Relaxed structures from a DFT study of Al at the Σ9 (221)[1-10] symmetric tilt grain boundary in fcc Rh

They can include metastable forms and reference structures, such as a clean host or a free molecule. Learned potentials proposed many of the starting structures, and made any amorphous part.

A periodic cell (AlRh151), relaxed in r2SCAN with the first 24 atoms held:
152
Lattice="5.3749 8.0623 0 -5.3749 8.0623 0 0 0 24.6096" pbc="T T T"
Rh 0.672 2.05 0.546
Rh -2.016 10.112 0.546
Rh 0.672 10.112 0.546
Rh 3.359 10.112 0.546
Rh -0.672 4.211 1.101
Rh 2.016 4.21 1.101
Rh -0.672 12.273 1.101
Rh 2.016 12.273 1.101
Rh -2.016 6.545 1.684
Rh 0.672 6.545 1.684
Rh 3.359 6.545 1.684
Rh 0.672 14.607 1.684
Rh -0.672 2.514 22.925
Rh -3.359 10.576 22.925
Rh -0.672 10.576 22.925
Rh 2.016 10.576 22.925
Rh -4.703 8.241 23.508
Rh -2.016 8.241 23.508
Rh 0.672 8.241 23.508
Rh 3.359 8.241 23.508
Rh -3.359 6.081 24.064
Rh -0.672 6.081 24.064
Rh 2.016 6.081 24.064
Rh -0.672 14.143 24.064
Rh -3.36 8.73 2.364
Rh -0.672 8.73 2.364
Rh 2.016 8.729 2.365
Rh 4.701 8.729 2.364
Rh 0.671 2.92 3.013
Rh -2.016 10.979 3.021
Rh 0.671 10.982 3.013
Rh 3.358 10.984 3.011
Rh -3.36 5.167 3.609
Rh -0.672 5.167 3.609
Rh 2.015 5.169 3.607
Rh -0.672 13.231 3.607
Rh -4.704 7.39 4.243
Rh -2.017 7.39 4.245
Rh 0.67 7.39 4.243
Rh 3.358 7.39 4.253
Rh -0.675 1.569 4.902
Rh -3.363 9.628 4.907
Rh -0.671 9.627 4.906
Rh 2.016 9.632 4.903
Rh -2.015 3.829 5.518
Rh 0.672 3.829 5.521
Rh -2.015 11.89 5.505
Rh 0.672 11.892 5.52
Rh -3.36 6.051 6.152
Rh -0.672 6.051 6.153
Rh 2.015 6.053 6.155
Rh -0.672 14.115 6.155
Rh -4.697 8.277 6.775
Rh -2.017 8.272 6.791
Rh 0.663 8.278 6.775
Rh 3.357 8.267 6.791
Rh -0.67 2.464 7.402
Rh -3.357 10.532 7.405
Rh -0.674 10.532 7.405
Rh 2.013 10.527 7.403
Rh -2.016 12.778 8.044
Rh -2.015 4.712 8.058
Rh 0.677 4.711 8.059
Rh 0.666 12.774 8.058
Rh -3.361 6.931 8.699
Rh -0.671 6.93 8.699
Rh 2.017 6.926 8.725
Rh -0.675 14.988 8.725
Rh 0.666 1.102 9.292
Rh -2.017 9.186 9.297
Rh 0.676 9.164 9.293
Rh 3.358 9.174 9.288
Rh -0.668 3.368 9.932
Rh 2.017 3.387 9.939
Rh -0.673 11.448 9.938
Rh 2.01 11.431 9.933
Rh -2.016 5.549 10.627
Rh 0.671 5.542 10.625
Al 3.359 5.545 10.604
Rh 0.672 13.605 10.625
Rh -3.364 7.899 11.207
Rh -0.669 7.898 11.207
Rh 2.022 7.909 11.222
Rh 4.694 7.906 11.218
Rh 0.669 1.996 11.76
Rh -2.017 10.066 11.757
Rh 0.67 10.059 11.761
Rh 3.358 10.072 11.756
Rh -3.369 6.022 12.849
Rh -0.669 6.022 12.849
Rh 2.023 6.006 12.833
Rh -0.686 14.068 12.833
Rh -2.019 3.867 13.406
Rh 0.672 3.864 13.4
Rh -2.018 11.911 13.433
Rh 0.667 11.928 13.4
Rh -0.677 1.519 13.985
Rh -3.362 9.582 13.983
Rh -0.679 9.582 13.984
Rh 2.012 9.58 13.983
Rh -4.702 7.403 14.673
Rh -2.018 7.398 14.669
Rh 0.665 7.403 14.673
Rh 3.356 7.394 14.653
Rh -3.364 5.149 15.316
Rh -0.671 5.148 15.315
Rh 2.016 5.148 15.315
Rh -0.675 13.21 15.316
Rh 0.67 2.9 15.913
Rh -2.018 10.957 15.924
Rh 0.67 10.962 15.913
Rh 3.357 10.962 15.913
Rh -3.364 8.735 16.547
Rh -0.67 8.735 16.547
Rh 2.016 8.738 16.548
Rh 4.699 8.738 16.548
Rh -2.017 6.497 17.209
Rh 0.671 6.498 17.21
Rh 3.357 6.497 17.204
Rh 0.669 14.56 17.21
Rh -0.675 4.236 17.821
Rh 2.012 4.237 17.825
Rh -0.675 12.299 17.825
Rh 2.012 12.299 17.821
Rh 0.669 2.018 18.456
Rh -2.018 10.078 18.454
Rh 0.67 10.08 18.456
Rh 3.357 10.081 18.456
Rh -3.36 7.861 19.091
Rh -0.673 7.861 19.091
Rh 2.015 7.861 19.09
Rh 4.702 7.861 19.09
Rh -2.018 5.6 19.704
Rh 0.669 5.601 19.704
Rh 3.357 5.6 19.703
Rh 0.669 13.663 19.704
Rh -0.675 3.361 20.364
Rh 2.011 3.36 20.365
Rh -0.673 11.422 20.365
Rh 2.013 11.423 20.364
Rh 0.67 1.136 20.998
Rh -2.017 9.198 20.997
Rh 0.671 9.198 20.998
Rh 3.358 9.198 20.997
Rh -3.361 6.951 21.596
Rh -0.674 6.951 21.596
Rh 2.014 6.951 21.596
Rh -0.673 15.013 21.596
Rh -2.017 4.7 22.245
Rh 0.67 4.701 22.244
Rh -2.017 12.763 22.244
Rh 0.67 12.763 22.244

A periodic cell (Rh152), relaxed in r2SCAN with the first 24 atoms held:
152
Lattice="5.3749 8.0623 0 -5.3749 8.0623 0 0 0 24.6096" pbc="T T T"
Rh 0.672 2.05 0.546
Rh -2.016 10.112 0.546
Rh 0.672 10.112 0.546
Rh 3.359 10.112 0.546
Rh -0.672 4.211 1.101
Rh 2.016 4.21 1.101
Rh -0.672 12.273 1.101
Rh 2.016 12.273 1.101
Rh -2.016 6.545 1.684
Rh 0.672 6.545 1.684
Rh 3.359 6.545 1.684
Rh 0.672 14.607 1.684
Rh -0.672 2.514 22.925
Rh -3.359 10.576 22.925
Rh -0.672 10.576 22.925
Rh 2.016 10.576 22.925
Rh -4.703 8.241 23.508
Rh -2.016 8.241 23.508
Rh 0.672 8.241 23.508
Rh 3.359 8.241 23.508
Rh -3.359 6.081 24.064
Rh -0.672 6.081 24.064
Rh 2.016 6.081 24.064
Rh -0.672 14.143 24.064
Rh -3.36 8.73 2.366
Rh -0.673 8.73 2.365
Rh 2.015 8.73 2.366
Rh 4.702 8.73 2.365
Rh 0.671 2.92 3.013
Rh -2.016 10.983 3.013
Rh 0.671 10.983 3.013
Rh 3.358 10.983 3.013
Rh -3.36 5.167 3.609
Rh -0.672 5.167 3.61
Rh 2.015 5.167 3.609
Rh -0.672 13.229 3.609
Rh -4.705 7.39 4.247
Rh -2.018 7.39 4.247
Rh 0.67 7.39 4.247
Rh 3.357 7.39 4.247
Rh -0.673 1.569 4.903
Rh -3.361 9.631 4.904
Rh -0.673 9.631 4.903
Rh 2.014 9.631 4.904
Rh -2.015 3.828 5.52
Rh 0.672 3.828 5.52
Rh -2.015 11.89 5.519
Rh 0.672 11.89 5.519
Rh -3.36 6.049 6.153
Rh -0.673 6.049 6.153
Rh 2.014 6.049 6.153
Rh -0.673 14.111 6.153
Rh -4.705 8.27 6.786
Rh -2.018 8.27 6.786
Rh 0.67 8.27 6.786
Rh 3.357 8.27 6.786
Rh -0.672 2.466 7.402
Rh -3.36 10.529 7.402
Rh -0.672 10.528 7.402
Rh 2.015 10.529 7.402
Rh -2.015 4.708 8.058
Rh 0.672 4.708 8.058
Rh -2.016 12.77 8.058
Rh 0.672 12.77 8.058
Rh -3.361 6.931 8.697
Rh -0.673 6.931 8.697
Rh 2.014 6.931 8.697
Rh -0.673 14.993 8.697
Rh 0.671 1.115 9.293
Rh -2.016 9.177 9.293
Rh 0.671 9.177 9.293
Rh 3.359 9.177 9.293
Rh -0.673 3.369 9.939
Rh 2.014 3.369 9.939
Rh -0.673 11.431 9.939
Rh 2.014 11.431 9.939
Rh -2.018 5.552 10.622
Rh 0.67 5.552 10.622
Rh 3.357 5.551 10.622
Rh 0.67 13.614 10.622
Rh -3.36 7.889 11.207
Rh -0.673 7.889 11.207
Rh 2.015 7.889 11.207
Rh 4.702 7.889 11.207
Rh 0.669 1.988 11.758
Rh -2.019 10.05 11.758
Rh 0.669 10.049 11.758
Rh 3.356 10.05 11.758
Rh -3.363 6.015 12.851
Rh -0.676 6.015 12.851
Rh 2.012 6.015 12.851
Rh -0.676 14.077 12.851
Rh -2.018 3.856 13.405
Rh 0.669 3.856 13.405
Rh -2.018 11.918 13.404
Rh 0.67 11.918 13.404
Rh -0.677 1.515 13.985
Rh -3.364 9.577 13.985
Rh -0.677 9.577 13.984
Rh 2.01 9.577 13.985
Rh -4.705 7.394 14.67
Rh -2.018 7.394 14.67
Rh 0.669 7.394 14.67
Rh 3.357 7.394 14.67
Rh -3.361 5.143 15.318
Rh -0.674 5.144 15.318
Rh 2.014 5.144 15.318
Rh -0.674 13.206 15.318
Rh 0.669 2.895 15.914
Rh -2.018 10.958 15.914
Rh 0.669 10.958 15.914
Rh 3.357 10.957 15.914
Rh -3.361 8.734 16.549
Rh -0.673 8.734 16.549
Rh 2.014 8.734 16.549
Rh 4.702 8.734 16.549
Rh -2.017 6.494 17.21
Rh 0.67 6.494 17.21
Rh 3.358 6.494 17.21
Rh 0.671 14.557 17.21
Rh -0.675 4.233 17.823
Rh 2.012 4.233 17.823
Rh -0.675 12.295 17.823
Rh 2.012 12.295 17.823
Rh 0.67 2.015 18.457
Rh -2.018 10.078 18.457
Rh 0.67 10.078 18.457
Rh 3.357 10.077 18.457
Rh -3.36 7.859 19.091
Rh -0.673 7.859 19.091
Rh 2.015 7.859 19.091
Rh 4.702 7.859 19.091
Rh -2.018 5.598 19.704
Rh 0.669 5.598 19.704
Rh 3.357 5.598 19.704
Rh 0.669 13.66 19.704
Rh -0.674 3.359 20.365
Rh 2.013 3.359 20.365
Rh -0.674 11.421 20.365
Rh 2.013 11.421 20.365
Rh 0.67 1.135 20.998
Rh -2.017 9.197 20.998
Rh 0.67 9.197 20.998
Rh 3.358 9.197 20.997
Rh -3.361 6.949 21.596
Rh -0.674 6.949 21.596
Rh 2.014 6.949 21.596
Rh -0.674 15.012 21.596
Rh -2.017 4.699 22.245
Rh 0.67 4.699 22.245
Rh -2.017 12.762 22.245
Rh 0.67 12.762 22.245

A slab (AlRh151, net moment 5.6 μB), relaxed in r2SCAN with the first 24 atoms held:
152
Lattice="5.3749 8.0623 0 -5.3749 8.0623 0 0 0 36.47" pbc="T T F"
Rh -0.674 2.498 16.539
Rh -3.361 10.56 16.539
Rh -0.673 10.56 16.539
Rh 2.014 10.56 16.539
Rh -4.705 8.234 17.149
Rh -2.017 8.234 17.149
Rh 0.67 8.234 17.149
Rh 3.358 8.234 17.149
Rh -3.361 6.07 17.683
Rh -0.674 6.07 17.683
Rh 2.014 6.069 17.683
Rh -0.673 14.132 17.683
Rh 0.67 2.067 18.78
Rh -2.017 10.13 18.78
Rh 0.67 10.13 18.78
Rh 3.358 10.13 18.78
Rh -0.674 4.225 19.342
Rh 2.014 4.225 19.342
Rh -0.673 12.287 19.342
Rh 2.014 12.287 19.342
Rh -2.017 6.571 19.915
Rh 0.67 6.571 19.915
Rh 3.358 6.571 19.915
Rh 0.67 14.633 19.915
Rh -3.365 5.971 6.501
Rh -0.677 5.971 6.501
Rh 2.01 5.971 6.501
Rh -0.677 14.033 6.501
Rh -2.021 3.79 7.076
Rh 0.666 3.79 7.076
Rh -2.021 11.852 7.076
Rh 0.666 11.852 7.076
Rh -0.677 1.584 7.682
Rh -3.365 9.647 7.682
Rh -0.677 9.647 7.682
Rh 2.01 9.646 7.683
Rh -4.706 7.411 8.237
Rh -2.019 7.411 8.237
Rh 0.669 7.411 8.237
Rh 3.356 7.411 8.237
Rh -3.361 5.149 8.934
Rh -0.673 5.149 8.934
Rh 2.014 5.149 8.934
Rh -0.673 13.212 8.934
Rh 0.671 2.881 9.569
Rh -2.016 10.944 9.569
Rh 0.671 10.944 9.569
Rh 3.359 10.944 9.569
Rh -3.36 8.699 10.166
Rh -0.673 8.699 10.166
Rh 2.014 8.699 10.166
Rh 4.702 8.699 10.166
Rh -2.017 6.474 10.822
Rh 0.67 6.473 10.822
Rh 3.357 6.474 10.823
Rh 0.67 14.536 10.822
Rh -0.675 4.231 11.431
Rh 2.013 4.231 11.431
Rh -0.675 12.293 11.431
Rh 2.013 12.293 11.431
Rh 0.669 2.007 12.081
Rh -2.018 10.069 12.081
Rh 0.669 10.069 12.081
Rh 3.357 10.069 12.081
Rh -3.361 7.854 12.703
Rh -0.673 7.854 12.704
Rh 2.014 7.854 12.704
Rh 4.701 7.854 12.704
Rh -2.018 5.595 13.331
Rh 0.67 5.595 13.331
Rh 3.357 5.595 13.331
Rh 0.67 13.657 13.331
Rh -0.675 3.347 13.988
Rh 2.012 3.347 13.989
Rh -0.675 11.409 13.989
Rh 2.012 11.41 13.989
Rh 0.669 1.122 14.62
Rh -2.018 9.184 14.62
Rh 0.669 9.184 14.62
Rh 3.356 9.184 14.62
Rh -3.363 6.948 15.224
Rh -0.675 6.948 15.224
Rh 2.012 6.948 15.224
Rh -0.675 15.01 15.224
Rh -2.019 4.691 15.861
Rh 0.668 4.691 15.861
Rh -2.019 12.753 15.861
Rh 0.669 12.753 15.861
Rh -3.362 8.753 20.605
Rh -0.675 8.752 20.608
Rh 2.013 8.753 20.605
Rh 4.7 8.752 20.609
Rh 0.668 2.942 21.25
Rh -2.019 11.004 21.251
Rh 0.669 11.004 21.252
Rh 3.357 11.004 21.25
Rh -3.361 5.187 21.846
Rh -0.674 5.186 21.847
Rh 2.013 5.187 21.846
Rh -0.674 13.245 21.855
Rh -4.705 7.408 22.479
Rh -2.019 7.408 22.478
Rh 0.669 7.408 22.479
Rh 3.355 7.409 22.479
Rh -0.674 1.587 23.145
Rh -3.361 9.65 23.136
Rh -0.674 9.652 23.141
Rh 2.013 9.65 23.137
Rh -2.015 3.853 23.763
Rh 0.669 3.852 23.763
Rh -2.02 11.911 23.77
Rh 0.674 11.911 23.768
Rh -3.363 6.068 24.388
Rh -0.674 6.069 24.386
Rh 2.016 6.068 24.388
Rh -0.673 14.126 24.373
Rh -4.704 8.291 25.042
Rh -2.019 8.292 25.042
Rh 0.671 8.292 25.042
Rh 3.355 8.291 25.041
Rh -0.673 2.471 25.645
Rh -3.349 10.544 25.63
Rh 2.004 10.546 25.629
Rh -0.673 10.539 25.655
Rh -2.017 4.695 26.303
Rh 0.674 4.695 26.303
Rh -2.009 12.769 26.308
Rh 0.667 12.769 26.308
Rh -3.365 6.94 26.906
Rh -0.672 6.941 26.9
Rh 2.02 6.939 26.907
Rh -0.673 15.03 26.931
Rh 0.669 1.152 27.536
Rh -2.017 9.215 27.534
Rh 0.673 9.215 27.533
Rh 3.36 9.214 27.535
Rh -0.675 3.392 28.232
Rh 2.012 3.401 28.234
Rh -0.673 11.483 28.246
Rh 2.016 11.463 28.234
Rh -2.025 5.635 28.786
Rh 0.671 5.634 28.785
Rh 3.341 5.652 28.803
Rh 0.68 13.713 28.802
Rh -3.347 7.846 29.393
Rh -0.676 7.841 29.398
Rh 1.994 7.845 29.393
Al 4.699 7.836 29.415
Rh 0.637 1.92 29.978
Rh -2.026 10.022 29.971
Rh 0.677 10.022 29.971
Rh 3.385 9.984 29.977

A slab (AlRh151, net moment 6 μB), relaxed in r2SCAN with the first 24 atoms held:
152
Lattice="5.3749 8.0623 0 -5.3749 8.0623 0 0 0 36.47" pbc="T T F"
Rh -0.674 2.498 16.539
Rh -3.361 10.56 16.539
Rh -0.673 10.56 16.539
Rh 2.014 10.56 16.539
Rh -4.705 8.234 17.149
Rh -2.017 8.234 17.149
Rh 0.67 8.234 17.149
Rh 3.358 8.234 17.149
Rh -3.361 6.07 17.683
Rh -0.674 6.07 17.683
Rh 2.014 6.069 17.683
Rh -0.673 14.132 17.683
Rh 0.67 2.067 18.78
Rh -2.017 10.13 18.78
Rh 0.67 10.13 18.78
Rh 3.358 10.13 18.78
Rh -0.674 4.225 19.342
Rh 2.014 4.225 19.342
Rh -0.673 12.287 19.342
Rh 2.014 12.287 19.342
Rh -2.017 6.571 19.915
Rh 0.67 6.571 19.915
Rh 3.358 6.571 19.915
Rh 0.67 14.633 19.915
Rh -3.365 5.971 6.5
Rh -0.677 5.971 6.5
Rh 2.01 5.971 6.501
Rh -0.677 14.033 6.5
Rh -2.021 3.79 7.075
Rh 0.666 3.79 7.076
Rh -2.021 11.852 7.076
Rh 0.666 11.852 7.076
Rh -0.677 1.584 7.682
Rh -3.365 9.647 7.682
Rh -0.677 9.647 7.682
Rh 2.01 9.647 7.682
Rh -4.706 7.412 8.237
Rh -2.019 7.411 8.236
Rh 0.668 7.411 8.237
Rh 3.356 7.412 8.237
Rh -3.36 5.15 8.933
Rh -0.673 5.15 8.933
Rh 2.014 5.15 8.933
Rh -0.673 13.212 8.933
Rh 0.671 2.882 9.569
Rh -2.016 10.944 9.569
Rh 0.671 10.944 9.569
Rh 3.359 10.944 9.569
Rh -3.36 8.699 10.166
Rh -0.673 8.699 10.166
Rh 2.014 8.699 10.166
Rh 4.702 8.7 10.166
Rh -2.017 6.474 10.822
Rh 0.67 6.474 10.822
Rh 3.357 6.474 10.822
Rh 0.67 14.536 10.822
Rh -0.675 4.231 11.431
Rh 2.012 4.231 11.431
Rh -0.675 12.294 11.431
Rh 2.013 12.294 11.431
Rh 0.669 2.007 12.081
Rh -2.018 10.069 12.081
Rh 0.669 10.069 12.081
Rh 3.357 10.069 12.081
Rh -3.361 7.854 12.703
Rh -0.674 7.854 12.703
Rh 2.014 7.854 12.703
Rh 4.701 7.854 12.704
Rh -2.018 5.595 13.331
Rh 0.67 5.595 13.331
Rh 3.357 5.595 13.331
Rh 0.67 13.658 13.331
Rh -0.675 3.347 13.989
Rh 2.012 3.348 13.989
Rh -0.675 11.41 13.989
Rh 2.012 11.41 13.989
Rh 0.669 1.122 14.62
Rh -2.019 9.185 14.62
Rh 0.669 9.184 14.62
Rh 3.356 9.184 14.62
Rh -3.363 6.948 15.224
Rh -0.675 6.948 15.224
Rh 2.012 6.948 15.224
Rh -0.675 15.011 15.224
Rh -2.019 4.691 15.861
Rh 0.669 4.691 15.861
Rh -2.019 12.753 15.862
Rh 0.668 12.753 15.861
Rh -3.363 8.754 20.608
Rh -0.674 8.754 20.608
Rh 2.012 8.752 20.606
Rh 4.7 8.753 20.607
Rh 0.668 2.943 21.25
Rh -2.019 11.007 21.251
Rh 0.669 11.005 21.251
Rh 3.356 11.004 21.25
Rh -3.361 5.188 21.846
Rh -0.675 5.188 21.846
Rh 2.015 5.187 21.849
Rh -0.676 13.249 21.848
Rh -4.707 7.409 22.48
Rh -2.019 7.408 22.488
Rh 0.67 7.409 22.48
Rh 3.357 7.412 22.479
Rh -0.674 1.592 23.142
Rh -3.363 9.657 23.137
Rh -0.673 9.657 23.138
Rh 2.014 9.654 23.143
Rh -2.017 3.851 23.764
Rh 0.671 3.851 23.76
Rh -2.017 11.914 23.772
Rh 0.669 11.914 23.76
Rh -3.367 6.06 24.392
Rh -0.67 6.061 24.391
Rh 2.014 6.072 24.384
Rh -0.677 14.134 24.384
Rh -4.704 8.294 25.044
Rh -2.018 8.277 24.997
Rh 0.666 8.294 25.044
Rh 3.356 8.293 25.042
Rh -3.359 10.535 25.648
Rh -0.676 10.534 25.65
Rh 2.013 10.538 25.65
Rh -0.673 2.476 25.65
Rh -2.016 4.702 26.314
Rh 0.664 4.707 26.289
Rh -2.016 12.763 26.306
Rh 0.678 12.768 26.289
Rh -3.355 6.949 26.907
Rh -0.677 6.949 26.906
Rh 2.012 6.941 26.903
Rh -0.67 15.003 26.902
Rh 0.678 1.156 27.547
Rh -2.018 9.205 27.514
Rh 0.664 9.219 27.548
Rh 3.358 9.212 27.538
Rh -0.662 3.409 28.233
Rh 2.018 3.415 28.239
Rh -0.681 11.478 28.239
Rh 2.002 11.472 28.234
Rh 0.673 5.64 28.793
Rh -2.02 5.656 28.795
Rh 3.355 5.651 28.785
Rh 0.662 13.702 28.793
Rh -3.368 7.854 29.396
Rh -0.673 7.853 29.396
Rh 2 7.857 29.4
Rh 4.707 7.856 29.398
Al -2.018 10.022 29.915
Rh 0.681 1.978 29.985
Rh 0.654 10.041 29.984
Rh 3.355 10.035 29.971

A slab (AlRh151, net moment 8.7 μB), relaxed in r2SCAN with the first 24 atoms held:
152
Lattice="5.3749 8.0623 0 -5.3749 8.0623 0 0 0 36.47" pbc="T T F"
Rh -0.674 2.498 16.539
Rh -3.361 10.56 16.539
Rh -0.673 10.56 16.539
Rh 2.014 10.56 16.539
Rh -4.705 8.234 17.149
Rh -2.017 8.234 17.149
Rh 0.67 8.234 17.149
Rh 3.358 8.234 17.149
Rh -3.361 6.07 17.683
Rh -0.674 6.07 17.683
Rh 2.014 6.069 17.683
Rh -0.673 14.132 17.683
Rh 0.67 2.067 18.78
Rh -2.017 10.13 18.78
Rh 0.67 10.13 18.78
Rh 3.358 10.13 18.78
Rh -0.674 4.225 19.342
Rh 2.014 4.225 19.342
Rh -0.673 12.287 19.342
Rh 2.014 12.287 19.342
Rh -2.017 6.571 19.915
Rh 0.67 6.571 19.915
Rh 3.358 6.571 19.915
Rh 0.67 14.633 19.915
Rh -3.365 5.971 6.501
Rh -0.677 5.971 6.501
Rh 2.01 5.971 6.501
Rh -0.677 14.033 6.501
Rh -2.021 3.79 7.076
Rh 0.666 3.79 7.076
Rh -2.021 11.852 7.076
Rh 0.666 11.852 7.076
Rh -0.677 1.584 7.682
Rh -3.365 9.647 7.682
Rh -0.677 9.647 7.682
Rh 2.01 9.647 7.682
Rh -4.706 7.411 8.237
Rh -2.019 7.411 8.237
Rh 0.668 7.411 8.237
Rh 3.356 7.412 8.237
Rh -3.36 5.15 8.934
Rh -0.673 5.15 8.934
Rh 2.014 5.15 8.934
Rh -0.673 13.212 8.934
Rh 0.671 2.882 9.569
Rh -2.016 10.944 9.569
Rh 0.671 10.944 9.569
Rh 3.359 10.944 9.569
Rh -3.36 8.699 10.166
Rh -0.673 8.699 10.166
Rh 2.014 8.699 10.166
Rh 4.702 8.699 10.166
Rh -2.017 6.474 10.822
Rh 0.67 6.474 10.823
Rh 3.357 6.474 10.823
Rh 0.67 14.536 10.823
Rh -0.675 4.232 11.431
Rh 2.013 4.231 11.431
Rh -0.675 12.294 11.431
Rh 2.012 12.294 11.431
Rh 0.669 2.007 12.081
Rh -2.018 10.069 12.081
Rh 0.669 10.069 12.081
Rh 3.357 10.069 12.081
Rh -3.361 7.854 12.704
Rh -0.673 7.854 12.703
Rh 2.014 7.854 12.704
Rh 4.701 7.854 12.704
Rh -2.018 5.595 13.331
Rh 0.67 5.595 13.331
Rh 3.357 5.595 13.331
Rh 0.67 13.658 13.331
Rh -0.675 3.348 13.989
Rh 2.012 3.348 13.989
Rh -0.675 11.41 13.989
Rh 2.012 11.41 13.989
Rh 0.669 1.122 14.62
Rh -2.018 9.185 14.62
Rh 0.669 9.184 14.62
Rh 3.356 9.184 14.62
Rh -3.362 6.948 15.224
Rh -0.675 6.948 15.224
Rh 2.012 6.948 15.224
Rh -0.675 15.011 15.224
Rh -2.019 4.691 15.861
Rh 0.668 4.691 15.861
Rh -2.019 12.754 15.861
Rh 0.669 12.753 15.861
Rh -3.362 8.754 20.607
Rh -0.674 8.755 20.608
Rh 2.014 8.753 20.607
Rh 4.699 8.753 20.608
Rh 3.356 11.007 21.25
Rh 0.669 2.943 21.25
Rh -2.018 11.002 21.261
Rh 0.669 11.005 21.251
Rh -3.363 5.187 21.847
Rh -0.674 5.187 21.848
Rh 2.012 5.187 21.846
Rh -0.674 13.249 21.846
Rh -4.708 7.407 22.476
Rh -2.019 7.407 22.478
Rh 0.67 7.407 22.476
Rh 3.356 7.407 22.484
Rh -0.677 1.591 23.139
Rh -3.365 9.649 23.146
Rh -0.671 9.648 23.145
Rh 2.016 9.655 23.14
Rh -2.018 11.907 23.747
Rh -2.017 3.854 23.764
Rh 0.67 3.854 23.766
Rh 0.67 11.918 23.767
Rh -3.363 6.071 24.388
Rh -0.673 6.071 24.388
Rh 2.013 6.067 24.392
Rh -0.674 14.13 24.393
Rh -4.695 8.301 25.021
Rh -2.018 8.296 25.046
Rh 0.658 8.303 25.021
Rh 3.356 8.289 25.044
Rh -0.671 2.471 25.645
Rh 2.012 10.534 25.646
Rh -3.356 10.542 25.654
Rh -0.678 10.543 25.654
Rh -2.017 4.7 26.302
Rh 0.673 4.702 26.308
Rh -2.018 12.777 26.296
Rh 0.666 12.765 26.308
Rh -3.364 6.947 26.901
Rh -0.668 6.946 26.9
Rh 2.019 6.936 26.916
Rh -0.679 14.998 26.917
Rh 0.667 1.139 27.529
Rh -2.017 9.216 27.543
Rh 0.673 9.202 27.528
Rh 3.357 9.204 27.539
Rh -0.668 3.404 28.227
Rh 2.006 11.466 28.227
Rh 2.019 3.443 28.257
Rh -0.682 11.503 28.257
Rh -2.02 5.645 28.794
Rh 0.643 5.632 28.79
Al 3.353 5.615 28.811
Rh 0.693 13.695 28.792
Rh 2.024 7.848 29.407
Rh 4.683 7.845 29.406
Rh -3.378 7.851 29.391
Rh -0.663 7.851 29.392
Rh 0.669 1.964 29.974
Rh -2.02 10.036 29.97
Rh 0.666 10.028 29.975
Rh 3.355 10.034 29.972
